Relaxed point defects in TlSbGe3Te5 (Cm)

Each is one defect in a periodic cell, named by the atoms that it adds and removes. Nearby atoms may have rearranged, and its site needn't be the most stable one. Unless it was free, the lattice is the bulk crystal's, which may come from another functional.

Te in place of one Ge atom (Ge14Sb5Te26Tl5, charge -2), loosely relaxed in r2SCAN:
50
Lattice="-5.9867 0 9.4004 -7.6618 10.6607 -0.1201 -7.6618 -10.6607 -0.1201" pbc="T T T"
Tl -7.672 -10.628 -0.111
Tl -7.68 2.029 -0.074
Te -9.842 8.483 0.837
Te -9.965 -4.137 0.899
Te -9.915 4.158 0.891
Te -10.062 -0.026 1.018
Te -2.229 2.176 0.981
Sb -12.049 -2.187 1.939
Sb -4.263 -0.019 1.88
Sb -12.027 2.18 1.929
Sb -11.94 6.457 1.896
Sb -11.913 -6.441 1.967
Te -6.215 -2.145 2.835
Te -14.106 -0.008 2.813
Te -14.043 4.348 2.776
Te -6.164 2.136 2.854
Te -6.452 6.235 2.938
Te -8.538 0.002 3.716
Ge -8.663 -8.51 3.889
Ge -8.682 8.516 3.895
Ge -8.948 -4.145 3.974
Ge -8.864 4.179 3.961
Te -18.087 -0.013 4.546
Te -10.48 -6.411 4.66
Te -10.492 6.351 4.665
Te -11.042 -2.36 4.754
Te -11.022 2.306 4.764
Ge -13.073 -4.193 5.441
Ge -12.979 4.182 5.442
Ge -13.165 0.05 5.478
Ge -5.44 -2.196 5.596
Ge -5.436 2.172 5.601
Te -14.905 -2.159 6.211
Te -7.103 -0.028 6.254
Te -14.932 2.157 6.275
Te -7.381 -4.126 6.368
Te -7.386 4.042 6.354
Ge -17.24 0.058 7.475
Ge -17.182 -4.221 7.633
Ge -9.372 -2.216 7.727
Ge -9.468 2.218 7.693
Ge -17.05 4.29 7.688
Te -18.976 -2.16 8.151
Te -18.904 2.157 8.159
Te -11.238 4.231 8.344
Te -11.182 -4.254 8.404
Te -11.21 -0.031 8.358
Tl -13.682 6.299 9.241
Tl -13.725 -6.279 9.272
Tl -13.669 -2.09 9.278

Te in place of one Ge atom (Ge14Sb5Te26Tl5, charge +1, atomic moments summing to 0.6 μB), relaxed in r2SCAN:
50
Lattice="-5.9867 0 9.4004 -7.6618 10.6607 -0.1201 -7.6618 -10.6607 -0.1201" pbc="T T T"
Tl -7.712 -6.409 -0.099
Tl -7.686 -2.154 -0.071
Tl -7.731 2.129 -0.092
Tl -7.712 6.409 -0.098
Te -9.969 -4.264 0.902
Te -9.958 -0.001 0.935
Te -9.976 4.27 0.913
Te -2.301 -2.123 1.041
Te -2.319 2.141 1.051
Sb -11.93 -2.181 1.841
Sb -11.981 -6.402 1.886
Sb -11.92 2.167 1.879
Sb -4.355 -4.263 1.98
Sb -4.296 0.009 2.047
Te -14.037 -0.016 2.676
Te -13.982 -4.28 2.779
Te -13.982 4.269 2.78
Te -6.339 -2.121 2.909
Te -6.304 2.123 2.895
Ge -8.845 8.529 3.805
Ge -8.844 -8.488 3.929
Ge -8.718 -4.289 3.855
Ge -8.766 -0.036 3.855
Ge -8.782 4.294 3.879
Te -10.545 -6.369 4.649
Te -10.425 -2.205 4.634
Te -18.179 -0.003 4.565
Te -10.479 2.1 4.661
Te -10.495 6.397 4.674
Te -13.144 -0.17 5.434
Ge -13.117 -4.364 5.46
Ge -13.237 4.308 5.517
Ge -5.497 -2.116 5.601
Ge -5.485 2.112 5.587
Te -14.924 -2.258 6.236
Te -7.242 -4.219 6.344
Te -7.211 -0.004 6.344
Te -7.212 4.234 6.319
Te -15.165 2.402 6.375
Ge -17.209 -4.257 7.644
Ge -17.101 4.228 7.626
Ge -17.145 0.043 7.664
Ge -9.56 -2.118 7.772
Ge -9.523 2.161 7.762
Te -18.906 -2.132 8.247
Te -18.875 2.121 8.249
Te -11.264 4.266 8.34
Te -11.273 -4.241 8.388
Te -11.264 0.014 8.377
Tl -6.082 0.019 9.383

Te in place of one Ge atom (Ge14Sb5Te26Tl5, charge -1, atomic moments summing to 0.6 μB), relaxed in r2SCAN:
50
Lattice="-5.9867 0 9.4004 -7.6618 10.6607 -0.1201 -7.6618 -10.6607 -0.1201" pbc="T T T"
Tl -7.746 -6.325 -0.122
Tl -7.686 -2.096 -0.107
Tl -7.673 2.044 -0.097
Tl -0.022 0.008 0.019
Te -9.975 -4.18 0.913
Te -9.926 4.17 0.894
Te -2.212 -2.181 0.969
Te -10.019 -0.011 0.98
Te -2.249 2.155 0.992
Sb -11.907 -6.419 1.927
Sb -12.02 -2.171 1.911
Sb -4.28 -0.026 1.877
Sb -12.029 2.18 1.923
Sb -11.936 6.433 1.884
Te -14.031 -4.359 2.797
Te -6.217 -2.18 2.844
Te -14.076 0.004 2.795
Te -14.017 4.315 2.771
Te -6.2 2.119 2.851
Te -8.589 0.019 3.733
Ge -8.68 -8.517 3.888
Ge -8.688 8.526 3.894
Ge -8.938 -4.182 3.975
Ge -8.919 4.177 3.961
Te -18.085 -0.018 4.555
Te -10.498 -6.423 4.661
Te -10.917 -2.298 4.748
Te -10.466 6.386 4.676
Te -11.006 2.343 4.789
Ge -13.071 -4.176 5.434
Ge -13.17 0.038 5.47
Ge -13.019 4.189 5.456
Ge -5.472 -2.204 5.617
Ge -5.457 2.162 5.616
Te -14.871 -2.152 6.213
Te -7.141 -0.035 6.298
Te -14.91 2.159 6.254
Te -7.319 4.125 6.331
Te -7.384 -4.144 6.38
Ge -17.265 0.047 7.447
Ge -17.182 -4.229 7.618
Ge -9.388 -2.236 7.731
Ge -9.476 2.213 7.716
Ge -17.076 4.268 7.688
Te -18.959 -2.154 8.155
Te -18.919 2.139 8.164
Te -11.201 -4.282 8.402
Te -11.2 -0.025 8.352
Te -11.237 4.252 8.351
Tl -13.699 6.318 9.258

Te in place of one Sb atom (Ge15Sb4Te26Tl5, charge -1), loosely relaxed in r2SCAN:
50
Lattice="-5.9867 0 9.4004 -7.6618 10.6607 -0.1201 -7.6618 -10.6607 -0.1201" pbc="T T T"
Tl -7.78 -6.516 -0.065
Tl -7.707 2.1 -0.074
Tl -7.657 -2.065 -0.045
Tl -0.076 -0.001 0.003
Tl -7.82 6.553 -0.033
Te -9.941 -4.287 0.931
Te -2.49 2.019 1.012
Te -9.943 4.312 0.958
Te -2.468 -1.994 1.104
Te -9.902 -0.007 1.087
Sb -11.982 -6.386 1.85
Sb -11.997 -2.111 1.83
Sb -11.983 2.138 1.869
Sb -11.941 6.435 1.874
Te -4.599 0.022 2.081
Te -13.98 0.007 2.666
Te -13.979 -4.267 2.761
Te -13.981 4.26 2.783
Te -6.447 2.194 2.925
Te -6.373 -2.169 2.981
Ge -16.378 -2.078 3.825
Ge -8.868 0.009 3.811
Ge -16.352 2.037 3.841
Ge -8.818 4.297 3.836
Ge -8.803 -4.317 3.891
Te -10.557 2.178 4.619
Te -10.443 -6.469 4.707
Te -10.514 -2.215 4.681
Te -10.48 6.419 4.681
Te -17.924 -0.05 4.918
Ge -13.074 -4.317 5.48
Ge -13.023 -0.02 5.479
Ge -13.109 4.3 5.461
Ge -5.537 2.121 5.606
Ge -5.522 -2.119 5.665
Te -14.783 2.127 6.226
Te -14.742 -2.206 6.256
Te -7.199 -4.276 6.366
Te -7.247 -0.009 6.365
Te -7.204 4.235 6.371
Ge -17.067 0.039 7.522
Ge -17.15 -4.251 7.626
Ge -9.623 -2.068 7.6
Ge -9.531 -6.375 7.698
Ge -9.593 2.154 7.715
Te -11.405 0.022 7.903
Te -18.839 -2.133 8.225
Te -18.847 2.123 8.171
Te -11.294 -4.297 8.311
Te -11.297 4.309 8.373

Te in place of one Sb atom (Ge15Sb4Te26Tl5, charge -3), loosely relaxed in r2SCAN:
50
Lattice="-5.9867 0 9.4004 -7.6618 10.6607 -0.1201 -7.6618 -10.6607 -0.1201" pbc="T T T"
Tl -7.487 2.072 -0.063
Tl -7.753 6.479 -0.066
Te -9.807 -4.194 0.821
Te -2.148 2.017 0.906
Te -2.349 -2.027 0.98
Te -9.961 -0.035 1.112
Te -10.019 4.324 1.064
Sb -11.682 -6.55 1.807
Sb -11.886 6.482 1.811
Sb -11.969 -2.205 1.869
Sb -11.995 2.099 1.922
Te -4.905 1.389 2.15
Te -13.953 -4.503 2.76
Te -13.965 -0.101 2.761
Te -13.998 4.295 2.781
Te -6.622 -2.019 2.974
Te -7.41 2.14 3.235
Ge -16.313 -2.105 3.796
Ge -8.747 -0.265 3.786
Ge -16.209 2.03 3.827
Ge -8.672 -4.257 3.896
Ge -9.068 4.419 4.051
Te -10.317 -6.546 4.679
Te -10.761 -2.432 4.686
Te -17.901 -0.053 4.717
Te -10.821 2.246 4.727
Te -10.711 6.583 4.71
Ge -13.006 -4.309 5.376
Ge -13.014 4.198 5.392
Ge -5.909 2.157 5.519
Ge -5.617 -2.127 5.556
Ge -12.878 -0.087 5.556
Te -14.721 -2.245 6.181
Te -14.731 2.072 6.27
Te -7.256 -4.249 6.373
Te -7.346 -0.053 6.476
Te -7.466 4.277 6.48
Ge -17.098 -0.012 7.384
Ge -17.133 4.233 7.523
Ge -17.067 -4.236 7.645
Ge -9.445 2.142 7.645
Ge -9.44 -2.171 7.695
Te -11.256 -0.068 8.022
Te -18.791 2.073 8.124
Te -18.873 -2.161 8.214
Te -11.188 -4.333 8.343
Te -11.127 4.27 8.412
Tl -21.199 -0.083 9.146
Tl -13.649 -6.455 9.255
Tl -13.581 -2.052 9.28

Te in place of one Sb atom (Ge15Sb4Te26Tl5, charge -5), relaxed in r2SCAN:
50
Lattice="-5.9867 0 9.4004 -7.6618 10.6607 -0.1201 -7.6618 -10.6607 -0.1201" pbc="T T T"
Tl -7.714 -2.161 -0.044
Tl -7.687 6.447 -0.049
Tl -7.433 1.876 0.057
Te -9.644 -8.484 0.598
Te -10.019 -4.349 0.903
Te -2.284 -2.087 0.967
Te -10.06 4.311 0.982
Te -9.986 -0.055 1.165
Sb -11.981 -2.203 1.84
Sb -12.051 2.165 1.904
Sb -11.941 6.559 1.939
Sb -4.083 3.567 2.057
Te -4.713 0.697 2.403
Te -14.071 -0.093 2.751
Te -13.999 4.296 2.808
Te -6.689 -2.168 2.979
Te -6.499 6.249 2.992
Te -7.412 2.455 3.171
Ge -16.141 -2.062 3.817
Ge -8.74 -4.23 3.869
Ge -8.846 0.135 3.865
Ge -16.117 2.042 3.93
Ge -8.767 4.621 4.078
Te -10.396 -6.614 4.589
Te -10.805 -2.413 4.653
Te -10.861 2.218 4.689
Te -10.911 6.662 4.717
Te -17.81 -0.025 4.828
Ge -5.385 1.697 4.86
Ge -13.069 -4.223 5.427
Ge -12.946 4.343 5.457
Ge -5.543 -2.179 5.551
Ge -12.763 0.096 5.599
Te -14.781 -2.198 6.264
Te -7.232 0.001 6.33
Te -14.692 2.179 6.33
Te -7.259 -4.251 6.393
Te -7.517 4.346 6.518
Ge -17.142 0.036 7.493
Ge -17.017 -4.468 7.593
Ge -9.412 2.158 7.566
Ge -9.302 -2.125 7.681
Ge -17.127 4.313 7.695
Te -11.25 -0.072 8.056
Te -18.886 2.158 8.134
Te -18.909 -2.104 8.186
Te -11.144 -4.18 8.27
Te -11.244 4.144 8.31
Tl -13.547 -6.24 9.229
Tl -13.549 10.537 9.216

Te in place of one Sb atom (Ge15Sb4Te26Tl5, charge -4, atomic moments summing to 0.6 μB), relaxed in r2SCAN:
50
Lattice="-5.9867 0 9.4004 -7.6618 10.6607 -0.1201 -7.6618 -10.6607 -0.1201" pbc="T T T"
Tl -7.704 -2.138 -0.051
Tl -7.612 1.996 -0.041
Tl -7.726 6.492 -0.039
Te -9.668 -8.532 0.663
Te -9.982 -4.347 0.91
Te -2.334 -2.03 1.002
Te -10.033 4.309 0.978
Te -9.974 -0.07 1.155
Sb -11.664 -6.915 1.906
Sb -12.008 -2.215 1.872
Sb -12.038 2.144 1.891
Sb -4.263 -4.09 2.028
Te -4.736 0.855 2.497
Te -14.025 -0.089 2.755
Te -13.987 4.285 2.784
Te -6.647 -2.166 2.955
Te -6.488 6.261 2.977
Te -7.347 2.387 3.123
Ge -16.167 -2.119 3.823
Ge -8.828 0.091 3.814
Ge -8.727 -4.22 3.852
Ge -16.166 2.026 3.862
Ge -8.866 4.507 4.107
Te -10.372 -6.599 4.597
Te -10.776 -2.41 4.668
Te -10.8 2.197 4.693
Te -10.748 6.629 4.705
Te -17.827 -0.046 4.811
Ge -5.398 1.788 5.006
Ge -13.075 -4.238 5.408
Ge -13.003 4.286 5.432
Ge -5.568 -2.202 5.543
Ge -12.796 0.06 5.585
Te -14.759 -2.192 6.252
Te -7.151 -0.033 6.311
Te -14.706 2.156 6.263
Te -7.251 -4.289 6.375
Te -7.511 4.341 6.502
Ge -17.153 0.011 7.484
Ge -17.013 -4.468 7.584
Ge -9.468 2.167 7.593
Ge -9.378 -2.098 7.718
Ge -17.111 4.322 7.704
Te -11.285 -0.042 8.099
Te -18.866 2.153 8.145
Te -18.895 -2.125 8.199
Te -11.152 -4.19 8.31
Te -11.237 4.159 8.342
Tl -21.175 -0.127 9.107
Tl -13.573 -6.289 9.236

Sb in place of one Ge atom (Ge29Sb11Te50Tl10, charge +1), relaxed in r2SCAN:
100
Lattice="1.6751 10.6607 9.5204 -1.6751 10.6607 -9.5204 -15.3236 0 -0.2402" pbc="T T T"
Te -11.623 10.658 -8.644
Sb -13.683 8.514 -7.651
Sb -13.68 12.805 -7.653
Sb -5.988 10.661 -7.467
Te -15.638 10.662 -6.795
Te -7.955 8.517 -6.629
Te -7.956 12.809 -6.63
Sb -10.503 10.661 -5.683
Ge -10.504 6.334 -5.639
Ge -10.503 14.987 -5.64
Ge -2.892 8.529 -5.524
Ge -2.894 12.793 -5.523
Te -12.192 8.452 -4.804
Te -12.192 12.872 -4.806
Te -4.523 6.397 -4.697
Te -4.525 10.661 -4.69
Te -4.525 14.927 -4.694
Ge -14.879 6.405 -4.093
Ge -14.879 10.659 -4.086
Ge -14.879 14.921 -4.092
Ge -7.167 8.491 -3.92
Ge -7.168 12.828 -3.922
Te -8.874 6.376 -3.231
Te -8.821 10.662 -3.153
Te -8.874 14.949 -3.231
Te -1.221 4.274 -3.135
Te -1.229 8.53 -3.132
Te -1.227 12.793 -3.132
Te -1.221 17.054 -3.134
Ge -11.151 4.277 -1.676
Ge -11.154 17.045 -1.673
Ge -3.508 2.131 -1.551
Ge -3.511 6.408 -1.569
Ge -11.143 8.528 -1.639
Ge -3.514 10.66 -1.555
Ge -11.142 12.792 -1.638
Ge -3.513 14.913 -1.57
Ge -3.508 19.188 -1.551
Te -12.871 2.142 -1.127
Te -12.843 6.399 -1.096
Te -12.85 10.661 -1.083
Te -12.842 14.922 -1.094
Te -12.875 19.178 -1.122
Te -5.187 4.276 -0.993
Te -5.206 8.532 -0.99
Te -5.206 12.789 -0.989
Te -5.189 17.046 -0.995
Tl -7.73 2.149 -0.141
Tl -7.745 6.394 -0.137
Tl -7.722 10.66 -0.072
Tl -7.746 14.923 -0.139
Tl -7.731 19.169 -0.141
Tl -0.111 4.272 -0.042
Tl -0.097 8.517 -0.037
Tl -0.097 12.805 -0.036
Tl -0.111 17.045 -0.042
Te -9.935 4.266 0.941
Te -9.935 17.056 0.942
Te -9.92 8.532 0.962
Te -9.92 12.791 0.962
Te -2.28 2.133 1.069
Te -2.287 6.398 1.066
Te -2.268 10.662 1.056
Te -2.287 14.922 1.065
Te -2.277 19.186 1.068
Sb -11.955 6.4 1.915
Sb -11.992 10.663 1.912
Sb -11.957 14.922 1.915
Sb -4.286 4.295 2.026
Sb -4.312 8.543 2.042
Sb -4.315 12.78 2.042
Sb -4.284 17.024 2.026
Te -13.953 4.267 2.72
Te -13.951 8.526 2.728
Te -13.952 12.802 2.73
Te -13.954 17.057 2.72
Te -6.279 6.408 2.868
Te -6.281 10.663 2.889
Te -6.282 14.915 2.868
Ge -8.856 8.544 3.912
Ge -8.858 12.78 3.913
Ge -1.216 6.401 4.004
Ge -1.202 10.661 3.993
Ge -1.215 14.921 4.001
Te -10.494 6.412 4.717
Te -10.506 10.662 4.739
Te -10.498 14.911 4.716
Te -2.841 8.533 4.818
Te -2.839 12.792 4.817
Ge -13.191 8.531 5.434
Ge -13.194 12.791 5.436
Ge -5.511 6.41 5.581
Ge -5.513 10.66 5.603
Ge -5.511 14.91 5.579
Te -7.203 8.535 6.304
Te -7.202 12.787 6.302
Te 0.45 10.661 6.388
Ge -9.552 10.657 7.75
Te -3.526 10.66 8.532
Tl 1.565 10.66 9.481

Ge in place of one Sb atom (Ge31Sb9Te50Tl10, charge -1), relaxed in r2SCAN:
100
Lattice="1.6751 10.6607 9.5204 -1.6751 10.6607 -9.5204 -15.3236 0 -0.2402" pbc="T T T"
Te -11.626 10.661 -8.588
Sb -13.661 8.536 -7.602
Sb -13.659 12.791 -7.604
Ge -6.005 10.665 -7.481
Te -15.64 10.665 -6.774
Te -7.93 8.605 -6.676
Te -7.932 12.722 -6.675
Ge -10.526 6.401 -5.647
Ge -10.539 10.659 -5.644
Ge -10.524 14.918 -5.649
Ge -2.932 8.558 -5.53
Ge -2.931 12.763 -5.528
Te -12.178 8.53 -4.828
Te -12.177 12.791 -4.828
Te -4.544 6.41 -4.702
Te -4.576 10.661 -4.734
Te -4.544 14.912 -4.701
Ge -14.877 6.399 -4.056
Ge -14.883 10.661 -4.052
Ge -14.878 14.922 -4.055
Ge -7.209 8.542 -3.972
Ge -7.208 12.782 -3.972
Te -8.905 6.407 -3.242
Te -8.903 10.663 -3.245
Te -8.904 14.918 -3.242
Te -1.243 4.271 -3.121
Te -1.245 8.53 -3.115
Te -1.246 12.794 -3.113
Te -1.243 17.053 -3.121
Ge -11.198 4.269 -1.68
Ge -11.187 8.526 -1.67
Ge -11.189 12.792 -1.669
Ge -11.2 17.052 -1.678
Ge -3.545 10.66 -1.596
Ge -3.539 2.093 -1.499
Ge -3.524 6.385 -1.529
Ge -3.526 14.936 -1.531
Ge -3.543 19.234 -1.501
Te -12.895 2.135 -1.107
Te -12.888 6.401 -1.107
Te -12.882 10.659 -1.102
Te -12.89 14.92 -1.105
Te -12.895 19.186 -1.105
Te -5.221 4.25 -0.972
Te -5.224 8.522 -0.993
Te -5.225 12.799 -0.994
Te -5.222 17.074 -0.974
Tl -7.769 2.134 -0.122
Tl -7.769 6.397 -0.138
Tl -7.768 10.663 -0.135
Tl -7.769 14.93 -0.138
Tl -7.767 19.192 -0.123
Tl -0.135 0.002 -0.003
Tl -0.16 4.233 0.007
Tl -0.13 8.524 -0.005
Tl -0.13 12.795 -0.005
Tl -0.161 17.095 0.01
Te -9.952 4.265 0.931
Te -9.941 8.527 0.942
Te -9.941 12.796 0.94
Te -9.954 17.063 0.932
Te -2.311 2.103 1.092
Te -2.291 6.4 1.065
Te -2.313 10.661 1.061
Te -2.291 14.923 1.064
Te -2.315 19.226 1.09
Sb -11.979 6.39 1.918
Sb -11.979 10.663 1.924
Sb -11.979 14.933 1.917
Sb -4.328 8.525 2.043
Sb -4.328 12.802 2.043
Sb -4.351 4.204 2.057
Sb -4.348 17.122 2.054
Te -13.953 4.268 2.744
Te -13.957 8.533 2.746
Te -13.958 12.794 2.745
Te -13.953 17.058 2.744
Te -6.316 6.387 2.866
Te -6.304 10.665 2.873
Te -6.314 14.94 2.866
Ge -8.863 8.522 3.881
Ge -8.864 12.799 3.88
Ge -1.231 6.38 3.995
Ge -1.218 10.659 3.977
Ge -1.23 14.94 3.995
Te -10.502 6.387 4.693
Te -10.507 10.661 4.695
Te -10.504 14.934 4.694
Te -2.852 8.527 4.81
Te -2.851 12.795 4.809
Ge -13.206 8.53 5.461
Ge -13.208 12.792 5.459
Ge -5.549 6.392 5.569
Ge -5.54 10.66 5.589
Ge -5.549 14.93 5.569
Te -7.234 8.529 6.29
Te -7.234 12.794 6.29
Te 0.427 10.661 6.403
Ge -9.525 10.66 7.847
Te -3.561 10.665 8.632
